Relaxed point defects in CaMgZnP2 (P3m1)

Each is one defect in a periodic cell, named by the atoms that it adds and removes. Nearby atoms may have rearranged, and its site needn't be the most stable one. Unless it was free, the lattice is the bulk crystal's, which may come from another functional.

Mg in place of one P atom (Ca10Mg11P19Zn10, charge -2, atomic moments summing to 0.3 μB), relaxed in r2SCAN:
50
Lattice="-6.1761 -3.5658 -6.88 -6.1761 -3.5658 6.88 -8.2348 7.1316 0" pbc="T T T"
P -10.372 -1.233 -5.119
P -12.303 2.305 -5.115
Zn -8.25 -2.399 -4.568
Zn -12.334 4.761 -4.498
Zn -10.304 1.143 -4.372
Zn -14.403 1.186 -4.364
Mg -8.233 -4.715 -2.59
Mg -14.419 -1.166 -2.563
Mg -10.263 -1.211 -2.592
Mg -6.155 -1.161 -2.632
Mg -8.209 2.342 -2.596
Mg -12.34 2.411 -2.586
P -12.359 -2.348 -1.784
P -18.514 1.181 -1.786
P -14.407 1.214 -1.781
P -10.288 1.179 -1.786
P -8.246 4.731 -1.8
P -8.21 -2.357 -1.743
P -4.109 -2.372 -1.73
P -6.175 1.198 -1.7
Ca -14.514 -3.533 -0.015
Ca -10.179 -3.492 0.003
Ca -6.155 -3.534 0.009
Ca -16.491 0.03 0.009
Ca -12.347 -0.014 -0.003
Ca -8.202 0.006 0.012
Ca -4.13 -0.018 0.004
Ca -10.309 3.549 -0.004
Ca -6.185 3.532 0.018
Ca -8.239 7.003 -0.009
Mg -12.346 -4.764 1.532
P -6.158 -1.185 1.824
P -14.458 -1.136 1.754
P -10.246 -1.094 1.769
P -12.344 2.33 1.758
P -16.378 2.406 1.76
P -8.256 2.404 1.774
P -10.326 5.853 1.766
Zn -12.348 -2.372 2.361
Zn -8.215 -2.353 2.543
Zn -14.415 1.197 2.485
Zn -10.269 1.219 2.51
Zn -6.208 1.207 2.532
Zn -12.337 4.71 2.524
Mg -8.263 -4.766 4.284
Mg -10.332 -1.2 4.293
Mg -12.366 2.369 4.299
Mg -6.174 -1.183 4.408
P -8.261 -2.385 5.085
P -10.31 1.204 5.104

Zn in place of one P atom (Ca10Mg10P19Zn11, charge -3), relaxed in r2SCAN:
50
Lattice="-6.1761 -3.5658 -6.88 -6.1761 -3.5658 6.88 -8.2348 7.1316 0" pbc="T T T"
P -10.339 -1.217 -5.13
P -12.315 2.325 -5.133
Zn -8.141 -2.328 -4.627
Zn -4.217 -2.315 -4.561
Zn -14.408 1.195 -4.392
Zn -10.295 1.163 -4.4
Mg -6.185 -1.183 -2.746
Mg -8.227 -4.667 -2.599
Mg -14.425 -1.167 -2.578
Mg -10.218 -1.218 -2.6
Mg -8.178 2.339 -2.603
Mg -12.338 2.441 -2.602
P -12.349 -2.322 -1.834
P -18.486 1.17 -1.835
P -14.406 1.22 -1.803
P -10.283 1.189 -1.814
P -8.246 4.739 -1.805
P -8.221 -2.361 -1.663
P -4.126 -2.374 -1.686
P -6.182 1.182 -1.666
Ca -14.411 -3.586 -0.006
Ca -10.279 -3.557 0.028
Ca -6.171 -3.523 0.014
Ca -16.48 0.021 -0.007
Ca -12.341 -0.006 -0.028
Ca -8.198 -0.015 0.012
Ca -4.146 -0.021 -0.006
Ca -6.179 3.533 0.014
Ca -10.305 3.565 -0.009
Ca -8.233 7.124 0.003
Zn -12.352 -4.759 1.51
P -14.437 -1.146 1.738
P -12.343 2.332 1.748
P -6.16 -1.186 1.837
P -10.27 -1.117 1.757
P -16.403 2.381 1.753
P -8.256 2.397 1.76
P -10.313 5.889 1.75
Zn -12.357 -2.491 2.284
Zn -8.23 -2.371 2.53
Zn -14.422 1.189 2.489
Zn -10.277 1.198 2.5
Zn -6.18 1.216 2.53
Zn -12.321 4.723 2.523
Mg -10.365 -1.22 4.286
Mg -16.526 2.338 4.28
Mg -12.36 2.358 4.296
Mg -6.174 -1.185 4.435
P -8.28 -2.399 5.04
P -10.3 1.188 5.099

Zn in place of one P atom (Ca10Mg10P19Zn11, charge -2, atomic moments summing to 0.4 μB), relaxed in r2SCAN:
50
Lattice="-6.1761 -3.5658 -6.88 -6.1761 -3.5658 6.88 -8.2348 7.1316 0" pbc="T T T"
Ca -14.412 3.543 -6.85
P -10.35 -1.219 -5.12
P -12.315 2.317 -5.127
Zn -8.19 -2.356 -4.581
Zn -4.161 -2.343 -4.544
Zn -14.406 1.187 -4.369
Zn -10.297 1.165 -4.386
Mg -6.186 -1.178 -2.657
Mg -8.235 -4.699 -2.587
Mg -14.416 -1.177 -2.56
Mg -10.254 -1.215 -2.588
Mg -12.342 2.421 -2.596
Mg -8.202 2.355 -2.595
P -12.354 -2.355 -1.789
P -18.512 1.184 -1.795
P -14.407 1.211 -1.79
P -10.29 1.187 -1.797
P -8.245 4.743 -1.783
P -8.225 -2.364 -1.712
P -4.126 -2.368 -1.737
P -6.18 1.187 -1.715
Ca -14.423 -3.576 0.027
Ca -10.269 -3.548 0.042
Ca -6.168 -3.541 0.006
Ca -16.476 0.017 0.003
Ca -12.342 -0.005 -0.007
Ca -8.215 -0.005 0.005
Ca -4.132 -0.017 -0.004
Ca -6.177 3.538 0.014
Ca -10.303 3.561 -0.007
Zn -12.35 -4.762 1.651
P -6.165 -1.189 1.803
P -14.438 -1.141 1.751
P -10.26 -1.111 1.768
P -12.34 2.342 1.767
P -16.396 2.388 1.76
P -8.248 2.392 1.773
P -10.317 5.876 1.763
Zn -12.347 -2.439 2.337
Zn -8.23 -2.368 2.517
Zn -14.412 1.197 2.501
Zn -10.271 1.211 2.521
Zn -6.19 1.201 2.516
Zn -12.332 4.724 2.522
Mg -10.334 -1.2 4.297
Mg -16.501 2.356 4.288
Mg -12.362 2.366 4.317
Mg -6.176 -1.187 4.365
P -8.258 -2.385 5.073
P -10.298 1.196 5.115

P in place of one Mg atom (Ca19Mg18P39Zn19, charge +3), relaxed in r2SCAN:
95
Lattice="10.2936 -3.5658 -6.88 -2.0587 10.6974 -6.88 12.3523 0 6.88" pbc="T T T"
Zn 8.234 4.738 -11.241
Mg 6.23 5.944 -9.481
Mg 10.235 5.95 -9.483
Mg 8.234 2.375 -9.414
Mg 14.412 5.937 -9.449
P 6.434 8.471 -8.813
P 12.312 4.828 -8.661
P 2.131 8.299 -8.658
P 10.294 1.182 -8.604
P 8.231 4.767 -8.641
Ca 8.171 0.027 -6.899
Ca 12.41 0.032 -6.897
Ca 6.158 3.58 -6.874
Ca 10.294 3.608 -6.899
Ca 14.432 3.58 -6.886
Ca 16.439 7.105 -6.903
Ca 4.06 7.089 -6.778
Ca 8.238 7.101 -6.788
Ca 12.415 7.095 -6.783
P 14.432 -1.184 -5.135
P 4.116 2.374 -5.09
P 8.227 2.382 -5.131
P 12.365 2.385 -5.133
P 16.473 2.383 -5.101
P 2.044 5.939 -5.074
P 6.18 5.938 -5.106
P 14.418 5.925 -5.095
P 18.526 5.923 -5.133
P 10.307 5.95 -5.116
P 0.006 9.493 -5.134
P 4.128 9.491 -5.116
P 8.249 9.512 -5.109
P 10.298 -1.19 -4.818
Zn 8.125 -2.448 -4.515
Zn 12.471 -2.442 -4.521
Zn 10.292 1.32 -4.518
Zn 6.148 1.199 -4.362
Zn 14.438 1.202 -4.365
Zn 8.247 4.747 -4.358
Zn 18.52 1.198 -4.327
Zn 12.353 4.745 -4.349
Zn 4.111 4.751 -4.334
Zn 16.467 4.753 -4.345
Zn 2.063 8.322 -4.346
Zn 6.189 8.311 -4.338
Zn 10.31 8.322 -4.337
Zn 14.426 8.297 -4.345
P 10.297 -1.186 -2.604
Mg 6.204 -1.144 -2.603
Mg 14.386 -1.124 -2.605
Mg 8.203 2.319 -2.602
Mg 12.383 2.325 -2.6
Mg 16.477 2.416 -2.552
Mg 6.202 5.919 -2.558
Mg 10.302 5.926 -2.566
Mg 14.405 5.914 -2.551
Mg 8.247 9.507 -2.555
Mg 18.496 -1.19 -2.543
Mg 4.107 2.385 -2.544
Mg 2.045 5.973 -2.532
Mg 12.39 9.502 -2.542
P 12.099 -2.22 -1.931
P 10.293 0.894 -1.923
P 16.388 -2.378 -1.787
P 6.176 1.183 -1.759
P 14.414 1.205 -1.759
P 18.513 1.197 -1.769
P 8.277 4.681 -1.786
P 12.328 4.686 -1.774
P 4.12 4.774 -1.773
P 16.507 4.82 -1.765
P 6.187 8.307 -1.788
P 10.317 8.303 -1.782
P 20.572 -2.375 -1.739
P 2.05 1.188 -1.731
Ca 4.152 -0.027 -0.017
Ca 16.45 0.007 0.002
Ca 6.205 3.569 0.003
Ca 14.411 3.563 0.032
Ca 8.239 7.104 -0.004
Ca 12.359 7.103 0.009
Ca 10.292 10.625 -0.024
Ca 8.21 0.02 0.094
Ca 12.397 0.022 0.101
Ca 10.293 3.626 0.104
P 18.517 -1.192 1.748
P 14.43 -1.195 1.787
P 8.242 2.378 1.789
P 12.353 2.382 1.793
P 10.299 5.951 1.799
Zn 6.175 1.175 2.524
Zn 10.3 1.191 2.553
Zn 14.413 1.189 2.554
Zn 12.349 4.751 2.564
Mg 12.345 2.375 4.345

One interstitial Mg atom (Ca19Mg20P38Zn19, charge +2), relaxed in r2SCAN:
96
Lattice="10.2936 -3.5658 -6.88 -2.0587 10.6974 -6.88 12.3523 0 6.88" pbc="T T T"
P 10.265 5.953 -11.978
Zn 8.231 4.597 -11.341
Mg 8.233 7.124 -10.375
Mg 8.229 2.376 -9.474
Mg 14.444 5.943 -9.479
Mg 5.976 5.822 -9.412
Mg 10.485 5.822 -9.417
P 8.229 4.84 -8.782
P 6.247 8.267 -8.786
P 10.28 1.2 -8.672
P 2.072 8.32 -8.68
P 12.449 4.694 -8.638
Ca 8.22 0 -6.926
Ca 12.366 0.001 -6.929
Ca 6.146 3.542 -6.872
Ca 10.317 3.549 -6.876
Ca 14.449 3.534 -6.895
Ca 4.091 7.111 -6.877
Ca 8.234 7.126 -6.861
Ca 12.374 7.111 -6.876
Ca 16.459 7.121 -6.93
P 14.449 -1.175 -5.165
P 8.24 2.37 -5.154
P 6.175 5.935 -5.159
P 10.298 5.934 -5.157
P 4.117 9.498 -5.15
P 8.236 9.506 -5.155
P 10.292 -1.232 -5.1
P 4.112 2.363 -5.135
P 12.356 2.364 -5.14
P 16.478 2.372 -5.13
P 2.052 5.937 -5.134
P 14.422 5.933 -5.137
P 18.556 5.951 -5.092
Zn 8.099 -2.309 -4.468
Zn 12.482 -2.307 -4.475
Zn 6.17 1.192 -4.386
Zn 10.294 1.237 -4.375
Zn 14.411 1.19 -4.382
Zn 18.516 1.178 -4.372
Zn 4.123 4.739 -4.387
Zn 12.351 4.748 -4.38
Zn 16.416 4.718 -4.364
Zn 8.234 4.754 -4.389
Zn 2.108 8.279 -4.373
Zn 6.182 8.308 -4.395
Zn 10.298 8.314 -4.398
Zn 14.399 8.309 -4.384
Mg 6.176 -1.197 -2.606
Mg 14.401 -1.203 -2.606
Mg 18.517 -1.188 -2.586
Mg 16.449 2.336 -2.583
Mg 4.121 2.362 -2.593
Mg 8.208 2.399 -2.603
Mg 12.369 2.395 -2.594
Mg 2.07 5.904 -2.588
Mg 6.169 5.944 -2.608
Mg 10.289 5.941 -2.607
Mg 14.378 5.949 -2.59
Mg 8.236 9.505 -2.609
Mg 12.359 9.502 -2.602
Mg 10.288 -0.974 -2.539
P 12.266 -2.432 -1.909
P 16.448 -2.383 -1.807
P 2.056 1.184 -1.808
P 6.185 1.166 -1.811
P 14.385 1.156 -1.804
P 18.529 1.197 -1.801
P 10.285 1.292 -1.761
P 4.127 4.736 -1.814
P 16.366 4.69 -1.75
P 8.226 4.766 -1.821
P 12.338 4.759 -1.805
P 6.188 8.316 -1.812
P 10.296 8.318 -1.82
Ca 8.228 7.118 -0.058
Ca 4.131 -0.006 -0.049
Ca 8.23 0.022 0.003
Ca 12.349 0.017 0.008
Ca 16.444 -0.001 -0.035
Ca 14.369 3.538 0.003
Ca 6.191 3.572 -0.048
Ca 10.284 3.586 -0.021
Ca 12.35 7.115 -0.048
P 14.411 -1.199 1.731
P 18.49 -1.177 1.715
P 8.228 2.38 1.748
P 10.293 5.905 1.729
P 12.341 2.376 1.757
Zn 6.188 1.178 2.501
Zn 10.283 1.189 2.498
Zn 14.402 1.179 2.497
Zn 12.358 4.747 2.511
Mg 12.344 2.381 4.293
P 10.283 1.186 5.074
Ca 12.35 -0.013 6.762

One interstitial Zn atom (Ca19Mg19P38Zn20, charge +2), relaxed in r2SCAN:
96
Lattice="10.2936 -3.5658 -6.88 -2.0587 10.6974 -6.88 12.3523 0 6.88" pbc="T T T"
Zn 8.237 4.741 -11.373
Zn 8.235 7.126 -9.637
Mg 8.224 2.407 -9.493
Mg 5.957 5.807 -9.489
Mg 10.506 5.81 -9.49
Mg 14.442 5.949 -9.469
P 10.267 1.226 -8.672
P 8.229 4.87 -8.734
P 2.098 8.317 -8.679
P 6.273 8.25 -8.741
P 12.449 4.698 -8.636
Ca 8.221 0.021 -6.918
Ca 12.357 0 -6.918
Ca 14.445 3.531 -6.883
Ca 6.123 3.551 -6.853
Ca 10.331 3.563 -6.862
Ca 4.1 7.086 -6.862
Ca 12.375 7.097 -6.852
Ca 16.45 7.123 -6.916
Ca 8.233 7.127 -6.67
P 14.406 -1.208 -5.153
P 10.292 -1.178 -5.133
P 16.463 2.35 -5.123
P 4.109 2.352 -5.118
P 8.229 2.39 -5.146
P 12.36 2.371 -5.127
P 2.06 5.921 -5.124
P 6.16 5.926 -5.114
P 10.31 5.931 -5.113
P 14.411 5.93 -5.125
P 18.513 5.925 -5.134
P 0.02 9.491 -5.135
P 4.136 9.493 -5.145
P 8.238 9.522 -5.107
Zn 8.221 -2.379 -4.501
Zn 12.364 -2.379 -4.493
Zn 6.173 1.172 -4.379
Zn 14.396 1.157 -4.378
Zn 18.526 1.195 -4.366
Zn 10.291 1.269 -4.394
Zn 4.112 4.72 -4.354
Zn 8.232 4.748 -4.353
Zn 12.358 4.742 -4.357
Zn 16.399 4.696 -4.389
Zn 2.134 8.264 -4.397
Zn 14.414 8.313 -4.376
Zn 6.176 8.315 -4.346
Zn 10.309 8.326 -4.347
Mg 6.204 -1.213 -2.627
Mg 14.377 -1.22 -2.622
Mg 18.508 -1.176 -2.569
Mg 10.287 -0.947 -2.609
Mg 4.124 2.345 -2.574
Mg 16.435 2.322 -2.579
Mg 8.207 2.397 -2.59
Mg 12.369 2.392 -2.58
Mg 2.069 5.903 -2.579
Mg 6.163 5.938 -2.569
Mg 10.289 5.941 -2.567
Mg 14.382 5.946 -2.58
Mg 8.241 9.515 -2.563
Mg 12.371 9.503 -2.579
P 12.243 -2.444 -1.856
P 16.43 -2.378 -1.801
P 20.57 -2.366 -1.784
P 6.196 1.145 -1.802
P 14.374 1.133 -1.792
P 2.049 1.184 -1.793
P 18.531 1.218 -1.792
P 10.284 1.292 -1.75
P 4.121 4.723 -1.793
P 8.223 4.76 -1.797
P 12.344 4.754 -1.785
P 6.183 8.317 -1.795
P 10.304 8.322 -1.794
P 16.369 4.682 -1.75
Ca 4.141 -0.018 -0.04
Ca 8.25 0.033 0.027
Ca 12.332 0.03 0.036
Ca 16.445 -0.013 -0.015
Ca 14.369 3.528 0.015
Ca 6.179 3.554 -0.022
Ca 10.283 3.598 0.006
Ca 8.221 7.115 -0.037
Ca 12.364 7.116 -0.034
P 14.409 -1.199 1.747
P 18.532 -1.2 1.726
P 10.292 5.956 1.742
P 8.225 2.386 1.768
P 12.336 2.385 1.776
Zn 6.172 1.18 2.507
Zn 10.279 1.202 2.531
Zn 14.394 1.18 2.521
Zn 12.344 4.764 2.517
Mg 12.339 2.393 4.314
Ca 12.353 -0.007 6.82

One Zn vacancy (Ca19Mg19P38Zn18, charge -2), relaxed in r2SCAN:
94
Lattice="10.2936 -3.5658 -6.88 -2.0587 10.6974 -6.88 12.3523 0 6.88" pbc="T T T"
Zn 8.284 4.719 -11.265
Mg 10.295 6.126 -9.557
Mg 6.199 5.961 -9.46
Mg 14.387 5.956 -9.457
Mg 8.233 2.39 -9.449
P 10.294 1.197 -8.659
P 8.261 4.779 -8.685
P 12.321 4.777 -8.68
P 6.21 8.338 -8.683
P 2.066 8.317 -8.642
P 10.292 8.319 -8.405
Ca 8.199 0.023 -6.874
Ca 6.18 3.58 -6.891
Ca 10.291 3.597 -6.905
Ca 14.398 3.574 -6.883
Ca 4.133 7.136 -6.881
Ca 8.249 7.14 -6.861
Ca 12.34 7.14 -6.86
Ca 16.452 7.144 -6.881
Ca 10.355 -3.527 -6.771
Ca 12.355 -0.067 -6.78
P 10.176 -1.114 -5.174
P 14.534 -1.12 -5.173
P 0.005 9.369 -5.172
P 4.126 2.368 -5.105
P 8.212 2.416 -5.118
P 12.352 2.372 -5.126
P 16.496 2.419 -5.119
P 2.088 5.894 -5.114
P 10.298 5.937 -5.082
P 14.413 5.944 -5.104
P 6.18 5.956 -5.102
P 18.539 5.959 -5.12
P 4.117 9.51 -5.121
P 8.232 9.51 -5.074
Zn 8.228 -2.313 -4.389
Zn 6.169 1.185 -4.354
Zn 10.243 1.167 -4.386
Zn 14.461 1.166 -4.389
Zn 18.538 1.179 -4.366
Zn 12.352 4.733 -4.359
Zn 8.229 4.758 -4.35
Zn 16.494 4.777 -4.363
Zn 2.014 8.282 -4.381
Zn 4.125 4.742 -4.347
Zn 6.166 8.34 -4.349
Zn 10.293 8.324 -4.331
Zn 14.4 8.331 -4.334
Mg 10.453 -1.282 -2.68
Mg 14.25 -1.286 -2.682
Mg 6.181 -1.193 -2.559
Mg 18.515 -1.198 -2.568
Mg 12.352 2.34 -2.584
Mg 8.246 2.369 -2.568
Mg 16.451 2.378 -2.576
Mg 2.062 5.95 -2.559
Mg 14.414 5.941 -2.56
Mg 6.176 5.95 -2.556
Mg 4.122 2.378 -2.543
Mg 10.306 5.942 -2.548
Mg 8.24 9.517 -2.532
Mg 12.356 9.51 -2.522
P 16.43 -2.361 -1.805
P 20.583 -2.369 -1.761
P 10.297 1.147 -1.804
P 14.404 1.147 -1.808
P 2.059 1.196 -1.768
P 6.18 1.186 -1.78
P 18.513 1.194 -1.792
P 12.361 4.726 -1.785
P 4.116 4.758 -1.772
P 8.241 4.757 -1.778
P 16.479 4.759 -1.783
P 6.164 8.33 -1.772
P 10.296 8.321 -1.756
Ca 8.265 -0.02 -0.023
Ca 12.353 -0.022 0.022
Ca 16.426 -0.019 -0.026
Ca 10.307 3.53 -0.008
Ca 14.421 3.531 -0.005
Ca 6.213 3.581 0.007
Ca 8.245 7.14 0.011
Ca 12.363 7.086 0.015
Ca 4.064 0.034 0.101
P 14.412 -1.187 1.811
P 18.482 -1.183 1.764
P 8.282 2.367 1.764
P 12.369 2.365 1.784
P 10.288 5.896 1.762
Zn 6.184 1.235 2.485
Zn 10.307 1.184 2.547
Zn 12.361 4.739 2.534
Zn 14.418 1.183 2.55
Mg 12.352 2.38 4.344

One Ca vacancy (Ca18Mg19P38Zn19, charge -2), relaxed in r2SCAN:
94
Lattice="10.2936 -3.5658 -6.88 -2.0587 10.6974 -6.88 12.3523 0 6.88" pbc="T T T"
Zn 8.238 4.82 -11.332
Mg 8.242 2.394 -9.476
Mg 6.173 5.942 -9.484
Mg 10.306 5.937 -9.481
Mg 14.417 5.942 -9.457
P 10.293 1.173 -8.691
P 8.238 4.762 -8.671
P 2.045 8.334 -8.688
P 6.182 8.318 -8.667
P 12.365 4.749 -8.65
Ca 8.252 -0.042 -6.914
Ca 12.338 -0.05 -6.913
Ca 10.296 3.546 -6.904
Ca 6.196 3.572 -6.907
Ca 14.427 3.57 -6.893
Ca 4.116 7.143 -6.892
Ca 8.241 7.137 -6.898
Ca 12.351 7.137 -6.889
Ca 16.519 7.145 -6.907
P 4.152 2.392 -5.17
P 10.302 5.909 -5.164
P 10.298 -1.165 -5.131
P 14.41 -1.189 -5.143
P 8.248 2.372 -5.132
P 12.363 2.366 -5.134
P 16.474 2.386 -5.135
P 2.067 5.941 -5.125
P 14.416 5.948 -5.127
P 18.513 5.936 -5.13
P 6.191 5.953 -5.13
P 0.026 9.495 -5.128
P 4.127 9.509 -5.122
P 8.247 9.51 -5.112
Zn 8.297 -2.407 -4.455
Zn 12.298 -2.409 -4.449
Zn 10.3 1.15 -4.372
Zn 6.191 1.181 -4.393
Zn 14.423 1.185 -4.393
Zn 18.53 1.203 -4.392
Zn 8.236 4.741 -4.385
Zn 12.368 4.74 -4.39
Zn 4.13 4.762 -4.389
Zn 16.502 4.782 -4.373
Zn 2.033 8.336 -4.369
Zn 6.208 8.346 -4.358
Zn 14.395 8.334 -4.367
Zn 10.3 8.284 -4.344
Mg 6.19 -1.202 -2.595
Mg 10.292 -1.179 -2.604
Mg 14.381 -1.197 -2.601
Mg 18.49 -1.162 -2.615
Mg 4.159 2.395 -2.616
Mg 8.251 2.367 -2.584
Mg 12.353 2.364 -2.588
Mg 16.463 2.397 -2.587
Mg 2.062 5.942 -2.581
Mg 10.3 5.901 -2.612
Mg 14.411 5.95 -2.581
Mg 6.192 5.964 -2.583
Mg 8.326 9.563 -2.504
Mg 12.276 9.557 -2.512
P 2.131 1.232 -1.853
P 12.34 -2.382 -1.793
P 16.446 -2.372 -1.809
P 6.196 1.18 -1.81
P 10.301 1.192 -1.763
P 14.412 1.183 -1.804
P 18.522 1.212 -1.814
P 8.232 4.743 -1.806
P 12.362 4.737 -1.804
P 4.134 4.771 -1.809
P 16.463 4.762 -1.767
P 10.3 8.239 -1.848
P 6.205 8.343 -1.8
Ca 4.075 0.005 -0.033
Ca 8.242 -0.011 -0.008
Ca 12.353 -0.007 0.013
Ca 16.468 -0.003 -0.02
Ca 6.174 3.57 -0.033
Ca 10.304 3.563 -0.007
Ca 14.403 3.567 -0.006
Ca 8.277 7.171 -0.027
Ca 12.326 7.164 -0.026
P 18.53 -1.187 1.742
P 8.211 2.393 1.713
P 10.303 5.938 1.744
P 14.419 -1.183 1.759
P 12.359 2.375 1.762
Zn 6.163 1.188 2.491
Zn 10.267 1.206 2.537
Zn 14.446 1.21 2.53
Zn 12.356 4.729 2.52
Mg 12.355 2.288 4.368
P 10.223 1.239 5.031
